Relaxed surfaces of BeSiPAs (I212121)

Miller indices refer to the conventional cell with roughly a = 5.2 Å, b = 5.2 Å, c = 10.4 Å. A slab's termination, or an adsorbate's site, needn't be the most stable one. Unless it was free, the lattice is the bulk crystal's, which may come from another functional.

A (110) slab (6 As, 6 Be, 6 P and 6 Si atoms), relaxed in r2SCAN with the first 8 atoms held:
24
Lattice="6.3861 0 0 -2.1077 6.0282 0 0 0 23.2305" pbc="T T F"
As 1.649 2.324 10.636
Be 3.791 2.983 10.707
Si -0.476 6.012 10.707
As 3.707 5.223 10.778
P 4.781 2.238 12.516
Be 4.745 0.046 12.555
Si 0.518 3.046 12.555
P 0.58 5.316 12.594
As 1.469 2.266 6.729
As 3.691 5.351 6.832
Be 1.387 0.197 7.46
Si 3.392 3.131 7.458
Si 4.77 0.028 8.822
Be 0.558 3.042 8.766
P 0.542 5.233 8.838
P 4.871 2.294 8.892
Si 3.776 3.002 14.413
As 3.853 5.338 14.369
As 1.579 2.205 14.481
Be -0.383 6.002 14.456
Si 4.417 0.161 15.85
Be 0.275 3.274 15.883
P 4.735 2.326 16.317
P 0.433 5.325 16.425

A (012) slab (12 As, 12 Be, 12 P and 12 Si atoms), relaxed in r2SCAN:
48
Lattice="5.2336 0 0 0 14.7478 0 0 0 23.2388" pbc="T T F"
As 3.824 7.412 6.707
As 3.873 14.708 6.794
P 3.886 3.753 6.899
P 3.953 11.112 6.892
Si 4.957 5.642 7.441
Be 4.894 9.274 7.36
Be 5.023 12.846 7.434
Si 4.922 1.899 7.468
As 1.407 9.146 8.73
Si 2.745 11.098 8.716
Be 2.65 3.767 8.79
Be 2.755 7.339 8.826
P 1.446 5.571 8.874
P 1.343 12.896 8.867
Si 2.695 14.689 8.852
As 1.417 1.921 8.953
As 3.989 3.643 10.603
P 4.049 0.008 10.69
Si 0.071 5.585 10.697
P 3.948 7.402 10.68
Si 0.095 9.221 10.705
As 3.97 11.135 10.748
Be 0.071 12.951 10.665
Be 0.048 1.806 10.784
Si 2.712 0.019 12.534
Si 2.687 3.655 12.542
Be 2.664 7.434 12.455
P 1.432 9.231 12.549
As 1.353 12.853 12.491
P 1.331 1.838 12.559
As 1.373 5.597 12.636
Be 2.688 11.037 12.573
As 4.034 7.319 14.285
Be 0.138 1.901 14.413
P 4.063 3.669 14.364
Be 0.034 5.473 14.449
Si 0.078 9.299 14.387
P 3.959 11.092 14.372
As 4.024 0.094 14.509
Si 0.128 12.89 14.523
Si 2.34 3.598 15.797
Si 2.305 7.341 15.771
Be 2.406 11.141 15.805
Be 2.277 14.713 15.879
P 1.269 5.487 16.34
P 1.337 12.876 16.347
As 1.256 9.28 16.444
As 1.207 1.828 16.532

A (121) slab (10 As, 10 Be, 10 P and 10 Si atoms), relaxed in r2SCAN with the first 15 atoms held:
40
Lattice="6.3861 0 0 0.0369 9.7756 0 0 0 25.0871" pbc="T T F"
P 0.58 6.683 10.676
Si 1.632 1.033 10.945
As 5.814 0.329 11.309
Si 0.518 4.566 11.498
P 4.781 3.804 11.767
Be 5.936 8.005 12.09
As 3.794 7.368 12.274
Be 4.745 1.789 12.633
P 2.688 1.103 12.956
Si 3.776 5.228 13.225
As 1.573 4.524 13.589
Si 2.663 8.761 13.778
P 0.54 7.998 14.047
Be 1.657 2.424 14.37
As 5.902 1.787 14.553
P 0.487 5.239 7.281
Si 2.17 6.592 7.615
As 5.827 8.809 7.551
Be 1.571 8.733 7.982
P 4.714 2.476 8.22
Be 0.187 3.386 8.38
Si 5.878 6.727 8.627
As 3.769 5.81 9.038
Si 4.853 0.486 9.148
P 2.77 9.421 9.558
Be 3.861 3.71 9.754
As 1.689 3.163 9.991
Be 2.631 7.354 10.342
Be 0.558 6.002 14.993
P 4.874 5.297 15.279
Si 5.944 9.477 15.567
As 3.696 8.672 15.932
Si 4.888 3.161 16.07
P 2.799 2.418 16.307
Be 3.417 6.465 16.291
Be 2.341 0.45 16.812
Si 1.436 3.844 17.248
As 1.468 6.081 17.23
P 0.413 0.224 17.61
As 6.084 2.494 18.078

A (102) slab (12 As, 12 Be, 12 P and 12 Si atoms), relaxed in r2SCAN:
48
Lattice="5.2205 0 0 0 14.7664 0 0 0 23.1982" pbc="T T F"
As 5.133 0.916 6.732
As 5.208 8.329 6.725
P 5.18 11.912 6.828
P 5.203 4.585 6.919
Be 0.99 6.472 7.347
Be 1.078 10.15 7.372
Si 0.952 13.704 7.4
Si 1.064 2.757 7.497
Si 4.068 8.334 8.715
Be 4 11.927 8.723
Be 3.999 0.945 8.841
Si 3.957 4.61 8.804
As 2.592 6.49 8.828
P 2.706 10.173 8.77
As 2.786 13.83 8.819
P 2.734 2.692 8.928
P 0.081 0.929 10.614
Si 1.387 10.08 10.628
Be 1.345 2.711 10.671
As 0.154 4.61 10.676
Be 1.384 6.506 10.741
P 0.05 8.249 10.683
As 5.191 11.968 10.661
Si 1.384 13.839 10.731
Si 3.995 0.891 12.468
As 2.581 2.762 12.537
P 2.66 6.481 12.515
Be 3.995 8.224 12.457
As 2.765 10.12 12.522
Be 3.956 12.018 12.527
Si 3.997 4.65 12.571
P 2.691 13.801 12.584
P 0.123 12.038 14.27
As 0.176 0.9 14.379
P 0.096 4.557 14.429
As 5.202 8.24 14.37
Si 1.347 10.12 14.394
Be 1.389 13.785 14.357
Be 1.39 2.803 14.475
Si 1.458 6.396 14.483
Si 3.675 11.973 15.701
Si 3.562 1.026 15.798
Be 3.689 4.58 15.826
Be 3.601 8.258 15.851
P 2.592 10.145 16.279
P 2.57 2.818 16.37
As 2.598 6.401 16.474
As 2.522 13.814 16.466

A (103) slab (16 As, 16 Be, 16 P and 16 Si atoms), relaxed in r2SCAN:
64
Lattice="5.2205 0 0 0 18.8415 0 0 0 25.4526" pbc="T T F"
As 0.611 0.496 7.199
P 0.078 4.497 7.599
P 2.489 14.036 7.554
Si 1.202 2.599 7.939
Si 3.185 11.924 8.047
As 0.09 8.345 8.063
Be 3.367 15.849 8.229
Be 1.063 6.354 8.32
As 2.51 18.01 8.341
Be 1.35 10.108 8.806
Be 4.112 0.677 8.901
P 5.202 11.835 9.015
P 2.88 2.406 9.323
Si 1.127 13.773 9.301
Si 4.055 4.316 9.479
As 5.008 15.68 9.749
As 2.668 6.16 9.804
Si 4.138 8.009 10.033
Si 1.288 17.447 10.287
P 2.701 9.763 10.464
P 0.021 0.395 10.688
Be 3.876 11.541 10.787
Be 1.377 2.102 10.993
As 2.603 13.433 11.143
As 0.21 3.978 11.341
Be 3.849 15.244 11.646
Be 1.449 5.827 11.718
P 0.087 7.528 11.971
P 2.569 16.948 12.092
Si 1.395 9.341 12.262
Si 3.89 18.775 12.436
As 5.165 11.2 12.601
As 2.555 1.798 12.852
Si 1.279 13.065 13.016
Si 4.005 3.657 13.191
P 5.18 14.892 13.361
P 2.697 5.47 13.482
Be 4.059 7.17 13.735
Be 1.239 16.595 13.806
As 2.82 9.02 14.112
As 5.213 18.406 14.309
Be 3.988 10.896 14.459
Be 1.266 1.457 14.666
P 2.631 12.603 14.764
P 0.091 3.235 14.988
Si 3.898 14.393 15.165
Si 1.527 4.989 15.42
As 0.057 6.838 15.649
As 2.398 16.159 15.704
Si 1.445 8.681 15.974
P 0.27 10.592 16.13
Si 3.737 18.066 16.152
P 2.592 1.163 16.437
Be 3.961 2.889 16.646
Be 1.502 12.321 16.552
Be 3.674 6.644 17.132
As 5.12 13.829 17.112
Be 0.757 15.991 17.224
Si 0.575 1.074 17.406
As 2.7 4.653 17.39
Si 3.813 10.398 17.514
P 2.688 8.501 17.854
P 5.099 17.803 17.898
As 3.221 12.502 18.254

A (010) slab (8 As, 8 Be, 8 P and 8 Si atoms), relaxed in r2SCAN:
32
Lattice="5.2336 0 0 0 10.4156 0 0 0 24.5213" pbc="T T F"
As 3.243 0.268 6.962
P 1.618 2.05 7.104
Si 5.135 1.186 8.353
Si 2.233 8.926 8.444
Be 2.376 3.411 8.543
Be 0.555 7.271 8.72
As 1.367 5.258 9.402
P 3.959 7.937 9.627
P 3.943 2.612 9.659
As 1.183 10.4 9.916
Si 0.051 3.921 10.904
Si 2.703 6.563 10.912
Be 2.562 1.389 10.951
Be 5.164 9.058 11.066
As 3.851 0.027 12.199
P 1.351 2.613 12.263
As 3.999 5.235 12.323
P 1.266 7.82 12.258
Be 2.687 3.85 13.455
Si 5.147 1.355 13.609
Be 0.055 6.597 13.57
Si 2.566 9.129 13.617
As 1.434 5.193 14.606
P 3.891 2.729 14.894
P 3.908 7.82 14.863
As 1.25 0.05 15.119
Be 2.062 2.063 15.801
Be 0.241 8.619 15.978
Si 0.384 3.718 16.077
Si 2.715 6.394 16.169
P 0.999 7.258 17.417
As 4.608 5.476 17.559

A (011) slab (12 As, 12 Be, 12 P and 12 Si atoms), relaxed in r2SCAN with the first 20 atoms held:
48
Lattice="6.3861 0 0 2.097 9.5481 0 0 0 28.4928" pbc="T T F"
P 4.816 0.668 11.607
P 2.672 5.442 11.607
Be 0.487 0.219 12.219
Be 4.729 4.993 12.219
As 1.557 2.134 12.684
As 5.798 6.908 12.684
Si 3.76 1.689 13.34
Si 1.616 6.463 13.34
P 4.765 3.636 13.941
P 2.621 8.41 13.941
Si 6.888 3.094 14.541
Si 4.744 7.868 14.541
As 3.778 0.263 15.197
As 1.633 5.037 15.197
Be 3.775 4.564 15.663
Be 8.017 9.339 15.663
P 0.564 1.627 16.274
P 4.806 6.401 16.274
Be 2.621 1.177 16.886
Be 6.863 5.951 16.886
P 4.628 8.778 7.187
As 5.757 1.22 7.85
As 3.826 6.601 7.79
Be 6.567 8.977 7.986
Si 1.535 0.657 8.68
P 2.586 2.636 9.125
Si 5.602 5.789 9.064
P 6.986 7.453 9.355
Si 4.642 2.039 9.747
Si 2.714 6.963 9.944
As 5.844 3.989 10.457
As 3.735 8.908 10.619
Be 1.679 3.56 10.902
Be 5.857 8.427 11.062
As 3.683 3.078 17.279
As 7.934 7.892 17.395
Si 5.84 2.61 18.026
Si 3.745 7.384 18.042
P 6.901 4.551 18.555
P 4.81 9.355 18.65
Si 2.504 3.634 19.226
Si 6.961 8.884 19.311
Be 1.692 1.376 19.688
As 3.741 5.704 19.892
As 5.882 1.379 20.026
Be 5.977 5.812 19.998
Be 2.111 6.766 20.723
P 6.7 7.509 21.083

A (101) slab (12 As, 12 Be, 12 P and 12 Si atoms), relaxed in r2SCAN with the first 20 atoms held:
48
Lattice="6.3861 0 0 -2.1185 9.529 0 0 0 28.4656" pbc="T T F"
As 0.49 2.531 11.616
As 2.624 7.295 11.616
Be 4.734 2.17 12.173
Be 0.482 6.934 12.173
P 3.744 4.043 12.736
P -0.508 8.808 12.736
Si 1.621 3.564 13.387
Si 3.755 8.329 13.387
As 4.819 0.812 13.955
As 0.566 5.576 13.955
Si 2.615 0.259 14.522
Si 4.749 5.023 14.522
P 1.559 2.162 15.174
P 3.693 6.926 15.174
Be 5.888 1.653 15.737
Be 1.636 6.418 15.737
As 4.731 3.491 16.293
As 0.479 8.256 16.293
Be 2.59 3.13 16.849
Be -1.663 7.895 16.849
As 2.918 1.013 7.101
Be 0.895 1.439 7.932
P -0.435 3.094 8.009
P 1.429 8.378 7.98
Si 3.864 2.502 8.735
As 2.8 4.612 9.028
Si -0.305 7.608 9.129
As -1.712 9.365 9.291
Si 0.65 4.009 9.743
Si 2.496 8.904 9.939
P -0.516 5.88 10.476
P 3.663 1.259 10.613
Be 3.738 5.389 10.957
Be 1.641 0.708 11.106
P 1.625 4.983 17.326
P 5.851 0.253 17.448
Si -0.456 4.515 18.052
Si 1.623 9.271 18.085
As 4.8 6.508 18.606
As 2.591 1.761 18.713
Si 2.711 5.552 19.228
Si 0.343 1.254 19.313
Be 3.669 3.381 19.758
P 1.587 7.614 19.808
P -0.59 3.265 19.905
Be -0.566 7.77 20.097
Be 3.138 8.544 20.757
As -1.461 9.463 21.262
